Relaxed structures: Fm-3m CaS(100) on F-43m CdTe(100)

5 cells of CaS(100) on 4 of CdTe(100), with [031] along [01-1]; the film is strained by +2.7% and +2.7% in the plane and −0.8% along its normal. The learned potential PET-MAD placed the film on the substrate, for up to three pairs of terminations. DFT then relaxed up to 6 Å on each side of the interface, with the rest of the substrate held and the rest of the film rigid, and the same atoms of each slab alone.

The interface (35 Ca, 28 Cd, 35 S and 28 Te atoms), relaxed in r2SCAN+rVV10:
126
Lattice="0 9.2304 0 -9.2304 0 0 0 0 53.76" pbc="T T F"
Cd -6.926 2.304 6.953
Te -4.296 2.308 6.985
Te -0.323 2.311 6.989
Te -8.912 6.923 6.985
Te -4.938 6.926 6.989
Cd -2.311 6.919 6.953
Cd -4.615 0.003 8.669
Cd 0 0.001 8.665
Cd -4.615 4.616 8.665
Cd 0 4.618 8.669
Te -6.925 0.015 10.316
Te -6.922 4.602 10.316
Te -2.309 4.63 10.316
Te -2.307 9.217 10.316
Cd -6.923 2.308 11.941
Cd -2.308 2.308 11.941
Cd -6.923 6.923 11.941
Cd -2.308 6.923 11.941
Te -4.615 2.308 13.573
Te 0 2.308 13.573
Te -4.615 6.923 13.573
Te 0 6.923 13.573
Cd -4.615 0 15.204
Cd 0 0 15.204
Cd -4.615 4.615 15.204
Cd 0 4.615 15.204
Te -6.923 0 16.836
Te -2.308 0 16.836
Te -6.923 4.615 16.836
Te -2.308 4.615 16.836
Cd -6.923 2.308 18.468
Cd -2.308 2.308 18.468
Cd -6.923 6.923 18.468
Cd -2.308 6.923 18.468
Te -4.615 2.308 20.1
Te 0 2.308 20.1
Te -4.615 6.923 20.1
Te 0 6.923 20.1
Cd -4.615 0 21.731
Cd 0 0 21.731
Cd -4.615 4.615 21.731
Cd 0 4.615 21.731
Te -6.932 4.569 23.307
Te -6.91 9.135 23.322
Te -2.32 0.062 23.356
Te -2.303 4.672 23.417
Cd -7.103 2.231 24.869
Cd -6.706 6.826 24.972
Cd -2.137 7.03 25.046
Cd -2.54 2.354 25.052
Te -0.171 1.678 26.521
Te -4.934 2.834 26.617
Te -8.949 6.859 26.672
Te -4.45 7.023 26.691
Cd -8.798 4.207 27.311
Cd -5.488 0.257 27.351
S -6.587 0.104 29.735
Ca -0.254 0.98 29.81
S -2.919 1.908 29.928
Ca -5.596 2.906 29.899
S -8.468 3.837 29.861
Ca -7.581 6.588 29.881
Ca -2.118 4.724 30.017
S -4.814 5.594 30.042
S -1.131 7.45 30.001
Ca -3.779 8.276 29.988
Ca -6.623 0.099 32.702
S -0.131 1.025 32.669
Ca -2.927 1.917 32.709
S -5.726 2.835 32.708
Ca -8.47 3.785 32.718
S -2.002 4.688 32.748
S -7.559 6.573 32.701
Ca -1.082 7.482 32.739
S -3.881 8.398 32.744
Ca -4.808 5.619 32.758
S -6.629 0.089 35.533
Ca -0.167 1.012 35.533
S -2.937 1.935 35.533
Ca -5.706 2.858 35.533
S -8.475 3.781 35.533
Ca -2.014 4.704 35.533
S -4.783 5.627 35.533
Ca -7.552 6.55 35.533
S -1.09 7.473 35.533
Ca -3.86 8.396 35.533
Ca -6.629 0.089 38.353
S -0.167 1.012 38.353
Ca -2.937 1.935 38.353
S -5.706 2.858 38.353
Ca -8.475 3.781 38.353
S -2.014 4.704 38.353
Ca -4.783 5.627 38.353
S -7.552 6.55 38.353
Ca -1.09 7.473 38.353
S -3.86 8.396 38.353
S -6.629 0.089 41.173
Ca -0.167 1.012 41.173
S -2.937 1.935 41.173
Ca -5.706 2.858 41.173
S -8.475 3.781 41.173
Ca -2.014 4.704 41.173
S -4.783 5.627 41.173
Ca -7.552 6.55 41.173
S -1.09 7.473 41.173
Ca -3.86 8.396 41.173
Ca -6.625 0.087 44.007
S -0.168 1.011 43.976
Ca -2.933 1.933 44.007
S -5.706 2.857 43.976
Ca -8.472 3.779 44.007
S -2.014 4.703 43.976
Ca -4.779 5.625 44.007
S -7.552 6.549 43.976
Ca -1.087 7.471 44.007
S -3.86 8.395 43.976
Ca -0.163 1.007 46.734
Ca -5.701 2.853 46.734
Ca -2.009 4.699 46.734
Ca -7.547 6.545 46.734
Ca -3.855 8.391 46.734
S -6.625 0.086 46.821
S -2.933 1.932 46.821
S -8.472 3.778 46.821
S -4.779 5.624 46.821
S -1.087 7.47 46.821

The strained slab of Fm-3m CaS(100) alone (35 Ca and 35 S atoms), relaxed in r2SCAN+rVV10:
70
Lattice="0 9.2304 0 -9.2304 0 0 0 0 30.24" pbc="T T F"
S -6.632 0.09 6.652
Ca -0.17 1.013 6.74
S -2.939 1.938 6.653
Ca -5.707 2.858 6.739
S -8.477 3.784 6.653
Ca -2.013 4.704 6.739
S -4.785 5.63 6.652
Ca -7.553 6.554 6.739
S -1.093 7.474 6.653
Ca -3.86 8.396 6.74
Ca -6.632 0.091 9.467
S -0.172 1.016 9.498
Ca -2.94 1.939 9.468
S -5.711 2.861 9.498
Ca -8.479 3.785 9.467
S -2.019 4.708 9.499
Ca -4.787 5.63 9.466
S -7.559 6.555 9.499
Ca -1.095 7.476 9.467
S -3.865 8.4 9.499
S -6.635 0.094 12.301
Ca -0.173 1.017 12.301
S -2.942 1.94 12.301
Ca -5.712 2.863 12.301
S -8.481 3.786 12.301
Ca -2.019 4.709 12.301
S -4.789 5.632 12.301
Ca -7.558 6.555 12.301
S -1.096 7.478 12.301
Ca -3.866 8.401 12.301
Ca -6.635 0.094 15.121
S -0.173 1.017 15.121
Ca -2.942 1.94 15.121
S -5.712 2.863 15.121
Ca -8.481 3.786 15.121
S -2.019 4.709 15.121
Ca -4.789 5.632 15.121
S -7.558 6.555 15.121
Ca -1.096 7.478 15.121
S -3.866 8.401 15.121
S -6.635 0.094 17.941
Ca -0.173 1.017 17.941
S -2.942 1.94 17.941
Ca -5.712 2.863 17.941
S -8.481 3.786 17.941
Ca -2.019 4.709 17.941
S -4.789 5.632 17.941
Ca -7.558 6.555 17.941
S -1.096 7.478 17.941
Ca -3.866 8.401 17.941
S -0.174 1.016 20.744
S -5.712 2.862 20.744
S -2.02 4.708 20.744
S -7.558 6.554 20.744
S -3.866 8.4 20.744
Ca -6.632 0.092 20.775
Ca -2.939 1.938 20.775
Ca -8.478 3.784 20.775
Ca -4.785 5.63 20.775
Ca -1.093 7.476 20.775
Ca -0.169 1.012 23.502
Ca -5.707 2.858 23.502
Ca -2.015 4.704 23.502
Ca -7.553 6.55 23.502
Ca -3.861 8.396 23.502
S -6.631 0.091 23.589
S -2.939 1.937 23.589
S -8.477 3.783 23.589
S -4.785 5.629 23.589
S -1.093 7.475 23.589

The interface (35 Ca, 28 Cd, 35 S and 28 Te atoms), relaxed in r2SCAN+rVV10:
126
Lattice="0 9.2304 0 -9.2304 0 0 0 0 57.6" pbc="T T F"
Te -0.024 2.299 7.19
Te -4.64 6.915 7.19
Cd -9.229 0.595 9.261
Cd -9.217 4.02 9.251
Cd -4.614 5.21 9.261
Cd -4.602 8.635 9.251
Te -6.919 0.006 10.775
Te -2.306 0.007 10.786
Te -6.921 4.622 10.786
Te -2.304 4.622 10.775
Cd -6.899 2.311 12.43
Cd -2.329 2.32 12.432
Cd -6.945 6.935 12.432
Cd -2.283 6.926 12.43
Te -4.615 2.308 14.052
Te 0 2.308 14.052
Te -4.615 6.923 14.052
Te 0 6.923 14.052
Cd -4.615 0 15.684
Cd 0 0 15.684
Cd -4.615 4.615 15.684
Cd 0 4.615 15.684
Te -6.923 0 17.316
Te -2.308 0 17.316
Te -6.923 4.615 17.316
Te -2.308 4.615 17.316
Cd -6.923 2.308 18.948
Cd -2.308 2.308 18.948
Cd -6.923 6.923 18.948
Cd -2.308 6.923 18.948
Te -4.615 2.308 20.579
Te 0 2.308 20.579
Te -4.615 6.923 20.579
Te 0 6.923 20.579
Cd -4.615 0 22.211
Cd 0 0 22.211
Cd -4.615 4.615 22.211
Cd 0 4.615 22.211
Te -6.923 0 23.843
Te -2.308 0 23.843
Te -6.923 4.615 23.843
Te -2.308 4.615 23.843
Cd -6.902 2.33 25.474
Cd -2.247 2.287 25.466
Cd -7.003 6.907 25.462
Cd -2.318 6.949 25.476
Te -4.675 7.278 27.039
Te -9.19 1.915 27.118
Te -4.569 2.601 27.089
Te -0.04 6.538 27.108
Cd -4.02 5.033 28.512
Cd -5.241 0.399 28.658
Cd -0.721 4.073 28.655
Cd -8.61 8.707 28.693
Te -2.345 4.943 30.608
Te -6.918 9.226 30.725
S -4.972 0.961 33.517
S -1.287 2.769 33.538
S -6.858 4.642 33.451
S -8.753 8.316 33.536
Ca -2.243 0.031 33.631
Ca -7.777 1.886 33.556
Ca -4.064 3.713 33.552
Ca -0.399 5.56 33.585
S -3.197 6.516 33.552
Ca -5.95 7.399 33.555
Ca -5.015 0.95 36.326
S -7.771 1.872 36.333
Ca -1.314 2.794 36.33
S -4.09 3.719 36.33
Ca -6.854 4.639 36.302
S -0.396 5.561 36.34
Ca -3.176 6.484 36.337
S -5.946 7.41 36.332
Ca -8.704 8.334 36.333
S -2.246 0.024 36.364
Ca -2.244 0.025 39.147
S -5.013 0.948 39.147
Ca -7.782 1.871 39.147
S -1.321 2.794 39.147
Ca -4.09 3.717 39.147
S -6.859 4.64 39.147
Ca -0.398 5.563 39.147
S -3.167 6.486 39.147
Ca -5.936 7.409 39.147
S -8.705 8.332 39.147
S -2.244 0.025 41.967
Ca -5.013 0.948 41.967
S -7.782 1.871 41.967
Ca -1.321 2.794 41.967
S -4.09 3.717 41.967
Ca -6.859 4.64 41.967
S -0.398 5.563 41.967
Ca -3.167 6.486 41.967
S -5.936 7.409 41.967
Ca -8.705 8.332 41.967
Ca -2.244 0.025 44.787
S -5.013 0.948 44.787
Ca -7.782 1.871 44.787
S -1.321 2.794 44.787
Ca -4.09 3.717 44.787
S -6.859 4.64 44.787
Ca -0.398 5.563 44.787
S -3.167 6.486 44.787
Ca -5.936 7.409 44.787
S -8.705 8.332 44.787
S -2.244 0.023 47.59
Ca -5.01 0.946 47.621
S -7.782 1.869 47.59
Ca -1.318 2.792 47.621
S -4.09 3.716 47.59
Ca -6.856 4.638 47.621
S -0.398 5.561 47.59
Ca -3.164 6.484 47.621
S -5.936 7.408 47.59
Ca -8.702 8.33 47.621
Ca -2.239 0.02 50.348
Ca -7.778 1.866 50.348
Ca -4.085 3.712 50.348
Ca -0.393 5.558 50.348
Ca -5.932 7.404 50.348
S -5.01 0.945 50.435
S -1.317 2.791 50.435
S -6.856 4.637 50.435
S -3.164 6.483 50.435
S -8.702 8.329 50.435
